Relaxed structures: Pm-3m KMgF3(110) on Fm-3m CeO2(110)

1 cell of KMgF3(110) on 1 of CeO2(110), with [001] along [1-10]; the film is strained by −2.9% and −2.9% in the plane and +2.2% along its normal. The learned potential PET-MAD placed the film on the substrate, for up to three pairs of terminations. DFT then relaxed up to 6 Å on each side of the interface, with the rest of the substrate held and the rest of the film rigid, and the same atoms of each slab alone.

The interface (10 Ce, 21 F, 7 K, 7 Mg and 20 O atoms), relaxed in r2SCAN+rVV10:
65
Lattice="3.8341 0 0 0 5.4222 0 0 0 53.76" pbc="T T F"
O 0 1.415 7.344
O 3.826 3.987 7.348
Ce 1.918 2.706 7.473
Ce 0.001 5.419 9.108
O 1.92 1.36 9.219
O 1.917 4.057 9.22
O 0.001 1.354 11.136
O 3.833 4.06 11.135
Ce 1.918 2.711 11.18
Ce 0 0 13.044
O 1.917 1.355 13.044
O 1.917 4.067 13.044
O 0 1.355 14.961
Ce 1.917 2.711 14.961
O 0 4.067 14.961
Ce 0 0 16.878
O 1.917 1.355 16.878
O 1.917 4.067 16.878
O 0 1.355 18.795
Ce 1.917 2.711 18.795
O 0 4.067 18.795
O 1.917 1.348 20.714
O 1.917 4.062 20.707
Ce 0 5.417 20.683
O 0 1.349 22.632
O 0 4.059 22.608
Ce 1.917 2.704 22.696
Ce 0.001 5.403 24.4
O 1.917 4.109 24.467
O 1.916 1.308 24.612
F 0.001 4.67 26.68
K 1.918 3.006 26.948
F 1.918 0.561 27.964
Mg 0.001 0.34 28.249
F 0.001 1.933 29.27
F 0.001 4.573 29.661
Mg 0 3.076 30.889
K 1.918 0.37 31.002
F 1.918 3.049 30.967
F 0.001 1.675 32.305
F 0.001 4.391 32.39
Mg 0.001 0.355 33.784
F 1.918 0.355 33.784
K 1.918 3.066 33.784
F 0.001 1.711 35.211
F 0.001 4.422 35.211
K 1.918 0.355 36.638
Mg 0.001 3.066 36.638
F 1.918 3.066 36.638
F 0.001 1.711 38.065
F 0.001 4.422 38.065
Mg 0.001 0.355 39.492
F 1.918 0.355 39.492
K 1.918 3.066 39.492
F 0.001 1.711 40.919
F 0.001 4.422 40.919
K 1.918 0.381 42.327
Mg 0.002 3.071 42.363
F 1.918 3.061 42.353
F 3.833 4.507 43.686
F 3.833 1.797 43.889
Mg 0.001 0.298 45.162
F 1.918 0.602 45.317
K 1.917 3.18 45.385
F 3.833 4.375 46.452

The strained slab of Pm-3m KMgF3(110) alone (21 F, 7 K and 7 Mg atoms), relaxed in r2SCAN+rVV10:
35
Lattice="3.8341 0 0 0 5.4222 0 0 0 33.6" pbc="T T F"
F 0.007 4.339 7.001
K 1.924 3.154 8.046
F 1.925 0.569 8.13
Mg 0.007 0.274 8.274
F 0.007 1.785 9.537
F 0.008 4.499 9.766
K 1.925 0.358 11.111
Mg 0.008 3.05 11.07
F 1.925 3.043 11.084
F 0.008 1.674 12.489
F 0.008 4.382 12.539
Mg 0.009 0.335 13.946
F 1.926 0.335 13.946
K 1.926 3.046 13.946
F 0.009 1.691 15.373
F 0.009 4.402 15.373
K 1.926 0.335 16.8
Mg 0.009 3.046 16.8
F 1.926 3.046 16.8
F 0.009 1.691 18.227
F 0.009 4.402 18.227
Mg 0.009 0.335 19.654
F 1.926 0.335 19.654
K 1.926 3.046 19.654
F 0.009 1.691 21.081
F 0.009 4.402 21.081
K 1.926 0.361 22.489
F 1.926 3.041 22.515
Mg 0.01 3.051 22.525
F 0.007 4.487 23.847
F 0.007 1.778 24.05
Mg 0.009 0.279 25.324
F 1.926 0.582 25.479
K 1.925 3.16 25.547
F 0.007 4.355 26.614
